Relaxed structures from a DFT study of the (109)[010] symmetric tilt grain boundary in C11b MoSi2

They can include metastable forms and reference structures, such as a clean host or a free molecule. Learned potentials proposed many of the starting structures, and made any amorphous part.

One form of the boundary (30 Mo and 60 Si atoms), relaxed in r2SCAN:
90
Lattice="3.2018 0 0 -1.6009 14.9289 0 0 0 25.699" pbc="T T T"
Si 1.601 2.942 0.008
Si 0 7.94 -0.002
Mo 1.601 9.82 0.796
Si 0 14.744 0.776
Si 0 4.809 0.903
Si 0 1.732 1.629
Si 0 11.667 1.648
Mo 1.601 6.747 1.725
Mo 1.601 3.587 2.544
Si 0 8.668 2.45
Si 1.601 13.511 2.484
Mo 1.601 0.434 3.231
Si 1.601 10.499 3.35
Si 0 5.556 3.361
Si 0 2.093 4.079
Si 1.601 7.334 4.15
Mo 0 12.392 4.242
Si 1.601 14.358 4.936
Mo 0 4.08 5.327
Si 1.601 9.303 5.415
Si 1.601 2.322 6.063
Mo 0 7.242 6.105
Si 1.601 12.088 6.214
Si 1.601 5.339 6.858
Mo 0 10.3 7.039
Si 0 0.261 7.067
Si 0 3.466 7.794
Si 1.601 8.384 7.806
Mo 0 13.306 7.843
Mo 1.601 1.514 8.566
Si 0 6.485 8.623
Si 1.601 11.48 8.696
Mo 1.601 4.619 9.466
Si 0 9.582 9.523
Si 1.601 14.546 9.474
Si 0 2.738 10.268
Mo 1.601 7.702 10.338
Si 0 12.665 10.351
Si 1.601 0.843 11.146
Si 0 5.815 11.124
Mo 1.601 10.78 11.202
Si 1.601 3.927 11.973
Si 0 8.903 12.012
Mo 1.601 13.889 11.984
Mo 0 2.059 12.806
Si 1.601 6.989 12.848
Si 0 11.987 12.857
Si 1.601 0.184 13.626
Mo 0 5.108 13.645
Si 1.601 10.12 13.753
Si 1.601 3.262 14.498
Si 1.601 13.196 14.478
Mo 0 8.182 14.575
Si 0 1.418 15.334
Si 1.601 6.261 15.3
Mo 0 11.342 15.393
Mo 0 14.495 16.081
Si 0 4.43 16.199
Si 1.601 9.373 16.211
Si 1.601 12.836 16.928
Si 0 7.594 17
Mo 1.601 2.537 17.092
Si 0 0.571 17.785
Mo 1.601 10.849 18.176
Si 0 5.626 18.265
Si 0 12.607 18.913
Mo 1.601 7.687 18.955
Si 0 2.841 19.064
Si 0 9.59 19.707
Mo 1.601 4.629 19.888
Si 1.601 14.667 19.917
Si 1.601 11.462 20.644
Mo 1.601 1.623 20.692
Si 0 6.545 20.655
Mo 0 13.415 21.416
Si 0 3.449 21.545
Si 1.601 8.444 21.472
Si 0 0.383 22.323
Mo 0 10.31 22.316
Si 1.601 5.347 22.372
Si 1.601 12.191 23.117
Si 1.601 2.264 23.2
Mo 0 7.227 23.188
Si 1.601 9.114 23.974
Si 0 14.085 23.995
Mo 0 4.149 24.051
Mo 0 1.04 24.833
Si 0 11.002 24.822
Si 1.601 6.026 24.861
Mo 1.601 12.87 25.656

One form of the boundary (30 Mo and 60 Si atoms), relaxed in r2SCAN:
90
Lattice="3.2018 0 0 -1.6009 14.9289 0 0 0 25.6982" pbc="T T T"
Si 2.401 7.082 0.003
Mo 0.8 12.084 0.011
Si 2.401 4.016 0.782
Mo 0.8 8.979 0.911
Si -0.8 13.95 0.854
Mo 0.8 5.842 1.635
Si 2.401 0.919 1.671
Si -0.8 10.932 1.683
Mo 0.8 2.835 2.438
Si -0.8 7.727 2.41
Si 0.8 12.802 2.62
Si 2.401 4.624 3.263
Si 0.8 9.785 3.413
Mo -0.8 14.706 3.371
Si 2.401 1.838 4.062
Mo -0.8 11.543 4.151
Si 2.401 6.895 4.542
Mo 0.8 4.928 5.235
Si 0.8 14.799 5.327
Si -0.8 9.555 5.397
Si 2.401 3.034 6.127
Si -0.8 13.021 6.115
Mo 0.8 7.898 6.246
Mo 0.8 11.051 6.932
Si 0.8 1.203 7.026
Si 2.401 6.046 6.993
Si 0.8 4.203 7.828
Si -0.8 9.197 7.848
Mo 0.8 14.211 7.751
Si -0.8 12.272 8.573
Mo 2.401 2.356 8.681
Si 0.8 7.28 8.701
Si 0.8 0.475 9.478
Mo 2.401 5.405 9.52
Si 0.8 10.406 9.469
Mo -0.8 8.504 10.342
Si 0.8 13.49 10.314
Si 0.8 3.537 10.354
Mo -0.8 11.613 11.124
Si 2.401 1.649 11.202
Si 0.8 6.621 11.18
Si 0.8 9.729 11.976
Mo -0.8 14.691 11.988
Si 2.401 4.726 12.058
Si 0.8 12.811 12.803
Mo 0.8 2.845 12.86
Si -0.8 7.847 12.853
Si -0.8 10.913 13.631
Si 2.401 0.979 13.703
Mo 0.8 5.95 13.76
Si 2.401 3.997 14.532
Mo 0.8 9.087 14.484
Si -0.8 14.01 14.52
Si 2.401 7.202 15.259
Mo 0.8 12.094 15.287
Si 0.8 2.126 15.469
Si -0.8 10.305 16.112
Mo 2.401 0.223 16.221
Si 0.8 5.143 16.262
Si -0.8 13.091 16.911
Mo 2.401 3.386 17
Si -0.8 8.034 17.391
Mo 0.8 10.001 18.084
Si 0.8 0.13 18.176
Si 2.401 5.374 18.246
Si 2.401 1.908 18.964
Si -0.8 11.894 18.976
Mo 0.8 7.031 19.095
Mo 0.8 3.878 19.781
Si -0.8 8.883 19.842
Si 0.8 13.726 19.875
Mo 0.8 0.718 20.6
Si 2.401 5.732 20.697
Si 0.8 10.726 20.678
Si 2.401 2.657 21.422
Si 0.8 7.649 21.55
Mo -0.8 12.573 21.53
Si 0.8 4.523 22.318
Si 0.8 14.454 22.327
Mo -0.8 9.524 22.369
Si 0.8 1.439 23.163
Mo 2.401 6.425 23.192
Si 0.8 11.392 23.203
Mo 2.401 3.316 23.973
Si 0.8 8.308 24.029
Si -0.8 13.279 24.051
Mo 2.401 0.238 24.837
Si 0.8 5.2 24.825
Si -0.8 10.203 24.908
Si 0.8 2.118 25.652

One form of the boundary (30 Mo and 60 Si atoms), relaxed in r2SCAN:
90
Lattice="3.2018 0 0 1.6009 14.9289 0 0 0 25.7527" pbc="T T T"
Si 1.601 0.856 0.015
Si 3.202 5.848 0.064
Mo 1.601 7.728 0.848
Si 3.202 12.669 0.842
Si 3.202 2.767 0.873
Mo 1.601 4.643 1.698
Si 3.202 9.58 1.698
Si 1.601 14.559 1.696
Mo 1.601 1.544 2.52
Si 1.601 11.445 2.542
Si 3.202 6.532 2.566
Si 3.202 3.479 3.346
Mo 3.202 13.373 3.411
Si 1.601 8.437 3.495
Si 3.202 0.337 4.084
Mo 3.202 10.342 4.147
Si 1.601 5.339 4.325
Si 1.601 2.316 5.025
Si 1.601 12.077 5.012
Mo 3.202 7.187 5.09
Si 3.202 14.604 5.729
Mo 3.202 4.019 5.842
Si 3.202 9.391 6.477
Si 1.601 7.442 6.988
Mo 3.202 12.262 6.998
Si 3.202 2.065 7.149
Si 3.202 5.582 7.757
Si 1.601 10.555 7.932
Mo 1.601 0.432 8.022
Mo 1.601 3.573 8.635
Si 1.601 13.504 8.64
Si 3.202 8.623 8.824
Mo 1.601 6.74 9.445
Si 3.202 1.694 9.577
Si 3.202 11.699 9.584
Si 3.202 4.798 10.277
Mo 1.601 9.789 10.403
Si 3.202 14.71 10.432
Si 1.601 2.932 11.199
Si 3.202 7.897 11.233
Mo 1.601 12.844 11.234
Mo 3.202 1.037 12.083
Si 1.601 5.993 12.051
Si 3.202 10.976 12.079
Mo 3.202 4.128 12.86
Si 1.601 9.081 12.941
Si 3.202 14.073 12.891
Si 1.601 2.26 13.718
Mo 3.202 7.201 13.725
Si 1.601 12.161 13.749
Si 3.202 0.37 14.573
Si 1.601 5.349 14.574
Mo 3.202 10.286 14.575
Si 3.202 3.483 15.418
Si 1.601 8.397 15.443
Mo 3.202 13.385 15.397
Si 1.601 11.45 16.222
Mo 1.601 1.556 16.287
Si 3.202 6.492 16.371
Mo 1.601 4.587 17.023
Si 1.601 14.591 16.96
Si 3.202 9.59 17.201
Si 3.202 2.852 17.889
Si 3.202 12.613 17.901
Mo 1.601 7.742 17.966
Si 1.601 0.325 18.605
Mo 1.601 10.91 18.718
Si 1.601 5.537 19.354
Mo 1.601 2.667 19.875
Si 3.202 7.487 19.864
Si 1.601 12.864 20.026
Si 1.601 9.346 20.633
Si 3.202 4.374 20.809
Mo 3.202 14.497 20.899
Si 3.202 1.424 21.516
Mo 3.202 11.356 21.512
Si 1.601 6.306 21.7
Mo 3.202 8.189 22.321
Si 1.601 3.23 22.46
Si 1.601 13.235 22.453
Si 1.601 10.13 23.153
Si 1.601 0.219 23.309
Mo 3.202 5.14 23.28
Mo 3.202 2.085 24.111
Si 1.601 7.031 24.11
Si 3.202 11.997 24.076
Si 3.202 8.936 24.927
Si 1.601 3.953 24.955
Mo 1.601 13.892 24.959
Mo 1.601 10.801 25.736

One form of the boundary (30 Mo and 60 Si atoms), relaxed in r2SCAN:
90
Lattice="3.2018 0 0 -1.6009 14.9289 0 0 0 25.6598" pbc="T T T"
Si 1.601 0.818 0.037
Si 0 5.81 0.07
Mo 1.601 7.693 0.842
Si 0 12.632 0.833
Si 0 2.723 0.914
Mo 1.601 4.606 1.704
Si 0 9.551 1.68
Si 1.601 14.516 1.697
Si 1.601 11.418 2.503
Mo 1.601 1.498 2.601
Si 0 6.508 2.558
Mo 0 13.297 3.325
Si 0 3.457 3.373
Si 1.601 8.419 3.47
Si 0 0.243 4.091
Mo 0 10.314 4.13
Si 1.601 5.337 4.309
Si 1.601 12.052 4.937
Si 1.601 2.308 5.096
Mo 0 7.189 5.069
Mo 0 4.061 5.836
Si 1.601 14.337 6.217
Si 0 9.392 6.445
Mo 0 12.346 6.937
Si 1.601 7.436 6.953
Si 0 2.083 7.078
Si 0 5.612 7.736
Mo 1.601 0.419 7.919
Si 1.601 10.566 7.881
Mo 1.601 3.603 8.594
Si 1.601 13.524 8.683
Si 0 8.657 8.786
Mo 1.601 6.78 9.408
Si 0 1.753 9.522
Si 0 11.707 9.555
Si 0 4.828 10.231
Mo 1.601 9.832 10.363
Si 0 14.769 10.385
Si 1.601 2.968 11.147
Si 0 7.933 11.193
Mo 1.601 12.882 11.203
Mo 0 1.058 12.014
Si 1.601 6.028 11.998
Si 0 11.015 12.052
Mo 0 4.167 12.794
Si 1.601 9.118 12.9
Si 0 14.111 12.867
Si 1.601 2.297 13.663
Mo 0 7.236 13.671
Si 1.601 12.206 13.744
Si 0 0.413 14.526
Si 1.601 5.378 14.51
Mo 0 10.323 14.534
Si 0 3.511 15.333
Si 1.601 8.421 15.388
Mo 0 13.431 15.431
Mo 1.601 1.632 16.155
Si 1.601 11.471 16.203
Si 0 6.51 16.299
Si 1.601 14.686 16.921
Mo 1.601 4.614 16.96
Si 0 9.592 17.139
Si 0 2.877 17.767
Mo 1.601 7.74 17.899
Si 0 12.621 17.926
Mo 1.601 10.868 18.666
Si 0 0.592 19.047
Si 1.601 5.537 19.275
Mo 1.601 2.583 19.767
Si 0 7.493 19.783
Si 1.601 12.846 19.907
Si 1.601 9.317 20.566
Si 0 4.363 20.711
Mo 0 14.51 20.749
Mo 0 11.326 21.424
Si 0 1.405 21.513
Si 1.601 6.272 21.616
Mo 0 8.149 22.238
Si 1.601 3.222 22.385
Si 1.601 13.175 22.351
Si 1.601 10.101 23.061
Si 1.601 0.16 23.215
Mo 0 5.096 23.193
Mo 0 2.047 24.033
Si 1.601 6.996 24.023
Si 0 11.961 23.976
Si 0 8.901 24.828
Mo 1.601 13.871 24.844
Si 1.601 3.914 24.882
Mo 1.601 10.762 25.624

The cleaved cell (30 Mo and 60 Si atoms), relaxed in r2SCAN:
90
Lattice="3.2018 0 0 -1.6009 14.9289 0 0 0 38.6598" pbc="T T F"
Si 0.018 2.287 6.747
Mo 0.018 12.406 6.789
Si 1.619 10.669 7.54
Mo 1.619 0.516 7.579
Si 0.018 5.515 7.565
Mo 1.619 3.647 8.288
Si 0.018 8.703 8.313
Si 1.619 13.592 8.274
Si 0.018 1.727 9.144
Mo 1.619 6.775 9.115
Si 0.018 11.766 9.181
Si 0.018 4.871 9.95
Mo 1.619 9.853 10.004
Si 0.018 14.792 9.996
Si 1.619 2.984 10.795
Si 0.018 7.968 10.792
Mo 1.619 12.942 10.877
Si 1.619 6.09 11.637
Mo 0.018 1.097 11.679
Si 0.018 11.052 11.673
Mo 0.018 4.194 12.458
Si 1.619 9.144 12.519
Si 0.018 14.145 12.509
Si 1.619 2.323 13.313
Mo 0.018 7.269 13.334
Si 1.619 12.238 13.378
Si 0.018 0.44 14.174
Si 1.619 5.412 14.154
Mo 0.018 10.352 14.188
Si 0.018 3.537 14.984
Si 1.619 8.449 15.024
Mo 0.018 13.464 15.102
Mo 1.619 1.661 15.82
Si 1.619 11.497 15.841
Si 0.018 6.54 15.94
Mo 1.619 4.643 16.621
Si 1.619 14.716 16.573
Si 0.018 9.615 16.776
Si 0.018 2.904 17.419
Mo 1.619 7.767 17.554
Si 0.018 12.635 17.566
Mo 1.619 10.893 18.322
Si 0.018 0.612 18.701
Si 1.619 5.566 18.924
Mo 1.619 2.599 19.422
Si 0.018 7.523 19.432
Si 1.619 12.876 19.556
Si 1.619 9.342 20.216
Si 0.018 4.384 20.355
Mo 0.018 14.529 20.415
Mo 0.018 11.354 21.08
Si 0.018 1.424 21.168
Si 1.619 6.296 21.259
Mo 0.018 8.177 21.89
Si 1.619 3.241 22.03
Si 1.619 13.206 22.013
Si 1.619 10.13 22.713
Mo 0.018 5.118 22.839
Si 1.619 0.181 22.881
Si 0.018 11.995 23.643
Mo 0.018 2.065 23.687
Si 1.619 7.019 23.659
Si 1.619 3.928 24.52
Si 0.018 8.933 24.473
Mo 1.619 13.892 24.523
Mo 1.619 10.795 25.293
Si 1.619 0.837 25.364
Si 0.018 5.824 25.361
Mo 1.619 7.712 26.135
Si 0.018 2.746 26.217
Si 0.018 12.674 26.18
Mo 1.619 4.628 26.999
Si 0.018 9.599 26.977
Si 1.619 14.535 27.077
Si 0.018 6.514 27.84
Si 1.619 11.484 27.84
Mo 1.619 1.538 27.904
Si 0.018 3.448 28.696
Si 1.619 8.366 28.668
Mo 0.018 13.338 28.72
Si 0.018 0.391 29.489
Si 1.619 5.309 29.515
Mo 0.018 10.234 29.454
Mo 0.018 7.199 30.326
Si 1.619 11.916 30.321
Si 1.619 2.372 30.396
Mo 0.018 4.152 31.1
Si 1.619 9.047 31.089
Si 1.619 13.957 31.342
Si 1.619 5.927 31.913
